Relaxed surfaces of CeNiRh2B (P4mm)

Miller indices refer to the conventional cell with roughly a = 4.0 Å, c = 4.5 Å. A slab's termination, or an adsorbate's site, needn't be the most stable one. Unless it was free, the lattice is the bulk crystal's, which may come from another functional.

A (111) slab (4 B, 4 Ce, 4 Ni and 8 Rh atoms), relaxed in r2SCAN with the first 10 atoms held:
20
Lattice="5.6299 0 0 2.8149 5.2944 0 0 0 23.7677" pbc="T T F"
B 5.63 0.949 6.91
Ce 2.815 2.195 7.318
Rh 4.238 4.836 7.267
Rh 7.021 4.836 7.267
Ni 5.63 2.704 7.562
B 5.63 4.902 8.924
Ce 5.63 0.777 9.658
Rh 4.222 3.425 9.658
Rh 7.037 3.425 9.658
Ni 2.815 1.257 9.96
B 2.815 3.198 11.213
Ce 5.63 4.581 11.955
Rh 1.395 1.9 12.129
Rh 4.235 1.9 12.129
Ni 2.815 4.87 12.255
B 5.63 1.21 13.628
Ni 5.63 3.074 14.204
Rh 1.486 0.033 14.367
Rh 4.144 0.033 14.367
Ce 2.815 2.983 14.489

A (111) slab (4 B, 4 Ce, 4 Ni and 8 Rh atoms), relaxed in r2SCAN with the first 10 atoms held:
20
Lattice="5.6299 0 0 2.8149 5.2944 0 0 0 23.7677" pbc="T T F"
Rh 1.489 0.278 6.879
Rh 4.141 0.278 6.879
Ce 2.815 3.096 6.882
Ni 5.63 3.255 6.88
B 5.63 1.47 7.658
Ni 2.815 5.055 8.924
Rh 1.407 1.928 9.225
Rh 4.222 1.928 9.225
Ce 5.63 4.575 9.226
B 2.815 3.406 9.96
Ni 2.815 1.199 11.271
Ce 5.63 0.692 11.565
Rh 4.222 3.349 11.627
Rh 7.038 3.349 11.627
B 5.63 4.882 12.363
Ni 5.63 2.638 13.708
Ce 2.815 2.133 13.936
Rh 4.242 4.775 14.005
Rh 7.018 4.775 14.005
B 5.63 0.881 14.339

A (111) slab with N added as an adsorbate (12 B, 12 Ce, 1 N, 12 Ni and 24 Rh atoms), relaxed in r2SCAN with the first 30 atoms held:
61
Lattice="8.4448 5.2944 0 -8.4448 5.2944 0 0 0 23.7677" pbc="T T F"
Ce -2.815 3.096 6.882
Ce 2.815 3.096 6.882
Ni 0 3.255 6.88
Rh -6.956 5.573 6.879
Rh -4.304 5.573 6.879
Rh -1.326 5.573 6.879
Rh 1.326 5.573 6.879
Rh 4.304 5.573 6.879
Rh 6.956 5.573 6.879
Ce 0 8.39 6.882
Ni -2.815 8.55 6.88
Ni 2.815 8.55 6.88
B 0 1.47 7.658
B -2.815 6.764 7.658
B 2.815 6.764 7.658
Ni -2.815 5.055 8.924
Ni 2.815 5.055 8.924
Ni 0 10.349 8.924
Rh -1.407 1.928 9.225
Rh 1.407 1.928 9.225
Ce -5.63 4.575 9.226
Ce 0 4.575 9.226
Ce 5.63 4.575 9.226
Rh -4.222 7.222 9.225
Rh -1.407 7.222 9.225
Rh 1.407 7.222 9.225
Rh 4.222 7.222 9.225
B -2.815 3.406 9.96
B 2.815 3.406 9.96
B 0 8.7 9.96
Ni -5.612 6.5 11.304
Ni -0.027 6.498 11.294
Ce 0.1 0.768 11.514
Ni 5.694 6.508 11.482
Rh 1.395 3.348 11.626
Rh 4.199 3.345 11.6
Rh -4.212 3.359 11.625
Rh -1.407 3.433 11.611
Ce -2.828 6.043 11.553
Ce 2.757 6.037 11.589
Rh 1.42 8.612 11.64
Rh -1.38 8.671 11.604
B 5.596 4.724 12.234
B -5.631 4.829 12.299
B 0.03 4.887 12.37
Ni -0.08 2.732 13.732
Rh 4.224 5.203 13.735
Rh 7.094 5.433 13.662
Ni -2.774 8.349 13.743
Ni 2.825 8.058 13.767
Rh -6.977 4.891 13.937
Rh -4.183 5.043 13.914
Ce 2.874 2.401 13.986
Rh 1.387 4.798 13.994
Rh -1.4 5.018 13.987
Ce -0.078 7.617 13.961
Ce -2.815 2.618 14.252
B -2.802 6.543 14.298
B 0.307 1.077 14.464
B 2.517 6.276 14.811
N 3.715 6.894 15.04

A (111) slab with N added as an adsorbate (12 B, 12 Ce, 1 N, 12 Ni and 24 Rh atoms), relaxed in r2SCAN with the first 30 atoms held:
61
Lattice="8.4448 5.2944 0 -8.4448 5.2944 0 0 0 23.7677" pbc="T T F"
Ce -2.815 3.096 6.882
Ce 2.815 3.096 6.882
Ni 0 3.255 6.88
Rh -6.956 5.573 6.879
Rh -4.304 5.573 6.879
Rh -1.326 5.573 6.879
Rh 1.326 5.573 6.879
Rh 4.304 5.573 6.879
Rh 6.956 5.573 6.879
Ce 0 8.39 6.882
Ni -2.815 8.55 6.88
Ni 2.815 8.55 6.88
B 0 1.47 7.658
B -2.815 6.764 7.658
B 2.815 6.764 7.658
Ni -2.815 5.055 8.924
Ni 2.815 5.055 8.924
Ni 0 10.349 8.924
Rh -1.407 1.928 9.225
Rh 1.407 1.928 9.225
Ce -5.63 4.575 9.226
Ce 0 4.575 9.226
Ce 5.63 4.575 9.226
Rh -4.222 7.222 9.225
Rh -1.407 7.222 9.225
Rh 1.407 7.222 9.225
Rh 4.222 7.222 9.225
B -2.815 3.406 9.96
B 2.815 3.406 9.96
B 0 8.7 9.96
Ni -5.59 6.498 11.308
Ni -0.04 6.498 11.308
Ce 0.112 0.768 11.502
Ce 2.703 6.062 11.502
Ni 5.63 6.545 11.47
Rh 1.419 3.341 11.629
Rh 4.21 3.348 11.625
Rh -4.231 3.405 11.591
Rh -1.399 3.405 11.591
Ce -2.815 6.021 11.615
Rh -1.395 8.642 11.625
Rh 1.396 8.635 11.629
B 5.63 4.767 12.172
B -5.674 4.86 12.35
B 0.045 4.86 12.35
Rh 4.161 5.58 13.639
Rh 7.099 5.58 13.639
Ni -0.042 2.663 13.713
Ni 2.857 7.958 13.713
Ni -2.815 8.809 13.798
Ce 3 2.293 14.029
Rh -6.994 4.761 13.989
Rh -4.231 4.849 13.985
Rh -1.398 4.849 13.985
Rh 1.364 4.761 13.989
Ce -0.185 7.587 14.029
Ce -2.815 2.629 14.205
B 0.387 1.035 14.469
B 2.428 6.33 14.469
B -2.815 6.241 14.741
N -2.815 7.54 15.044

A (111) slab (12 B, 12 Ce, 12 Ni and 24 Rh atoms), relaxed in r2SCAN with the first 30 atoms held:
60
Lattice="8.4448 5.2944 0 -8.4448 5.2944 0 0 0 23.7677" pbc="T T F"
Ce -2.815 3.096 6.882
Ce 2.815 3.096 6.882
Ni 0 3.255 6.88
Rh -6.956 5.573 6.879
Rh -4.304 5.573 6.879
Rh -1.326 5.573 6.879
Rh 1.326 5.573 6.879
Rh 4.304 5.573 6.879
Rh 6.956 5.573 6.879
Ce 0 8.39 6.882
Ni -2.815 8.55 6.88
Ni 2.815 8.55 6.88
B 0 1.47 7.658
B -2.815 6.764 7.658
B 2.815 6.764 7.658
Ni -2.815 5.055 8.924
Ni 2.815 5.055 8.924
Ni 0 10.349 8.924
Rh -1.407 1.928 9.225
Rh 1.407 1.928 9.225
Ce -5.63 4.575 9.226
Ce 0 4.575 9.226
Ce 5.63 4.575 9.226
Rh -4.222 7.222 9.225
Rh -1.407 7.222 9.225
Rh 1.407 7.222 9.225
Rh 4.222 7.222 9.225
B -2.815 3.406 9.96
B 2.815 3.406 9.96
B 0 8.7 9.96
Ni -5.605 6.498 11.293
Ni -0.025 6.492 11.292
Ce 0.097 0.746 11.526
Ce 2.719 6.041 11.522
Ni 5.628 6.476 11.512
Rh 1.394 3.333 11.639
Rh -4.221 3.384 11.612
Rh -1.41 3.384 11.614
Rh 4.195 3.361 11.612
Ce -2.817 6.035 11.557
Rh -1.375 8.647 11.614
Rh 1.422 8.623 11.641
B 5.638 4.686 12.268
B -5.638 4.867 12.35
B 0.007 4.867 12.355
Rh 4.184 5.409 13.702
Rh 7.083 5.41 13.704
Ni -0.097 2.665 13.751
Ni 2.922 7.953 13.752
Ni -2.814 8.361 13.758
Ce 2.902 2.321 13.959
Rh -6.961 4.772 14.001
Rh 1.345 4.78 14
Rh -4.197 4.972 13.971
Rh -1.428 4.975 13.974
Ce -0.087 7.604 13.961
Ce -2.813 2.601 14.14
B -2.82 6.518 14.297
B 0.342 1.004 14.452
B 2.493 6.298 14.471

A (111) slab (12 B, 12 Ce, 12 Ni and 24 Rh atoms), relaxed in HSE06+D4 with the first 30 atoms held:
60
Lattice="8.4448 5.2944 0 -8.4448 5.2944 0 0 0 23.7677" pbc="T T F"
Ce -2.815 3.096 6.882
Ce 2.815 3.096 6.882
Ni 0 3.255 6.88
Rh -6.956 5.573 6.879
Rh -4.304 5.573 6.879
Rh -1.326 5.573 6.879
Rh 1.326 5.573 6.879
Rh 4.304 5.573 6.879
Rh 6.956 5.573 6.879
Ce 0 8.39 6.882
Ni -2.815 8.55 6.88
Ni 2.815 8.55 6.88
B 0 1.47 7.658
B -2.815 6.764 7.658
B 2.815 6.764 7.658
Ni -2.815 5.055 8.924
Ni 2.815 5.055 8.924
Ni 0 10.349 8.924
Rh -1.407 1.928 9.225
Rh 1.407 1.928 9.225
Ce -5.63 4.575 9.226
Ce 0 4.575 9.226
Ce 5.63 4.575 9.226
Rh -4.222 7.222 9.225
Rh -1.407 7.222 9.225
Rh 1.407 7.222 9.225
Rh 4.222 7.222 9.225
B -2.815 3.406 9.96
B 2.815 3.406 9.96
B 0 8.7 9.96
Ni -5.63 6.499 11.228
Ni 0 6.499 11.228
Ni 5.63 6.499 11.228
Ce 0 0.709 11.486
Ce -2.815 6.003 11.486
Ce 2.815 6.003 11.486
Rh -4.222 3.368 11.562
Rh -1.408 3.368 11.562
Rh 1.408 3.368 11.562
Rh 4.222 3.368 11.562
Rh -1.407 8.663 11.562
Rh 1.407 8.663 11.562
B -5.63 4.881 12.276
B 0 4.881 12.276
B 5.63 4.881 12.276
Ni 0 2.619 13.634
Ni -2.815 7.913 13.634
Ni 2.815 7.913 13.634
Ce -2.815 2.15 13.726
Ce 2.815 2.15 13.726
Ce 0 7.444 13.726
Rh -7.014 4.794 13.891
Rh -4.246 4.794 13.891
Rh -1.384 4.794 13.891
Rh 1.384 4.794 13.891
Rh 4.246 4.794 13.891
Rh 7.014 4.794 13.891
B 0 0.862 14.188
B -2.815 6.157 14.188
B 2.815 6.157 14.188
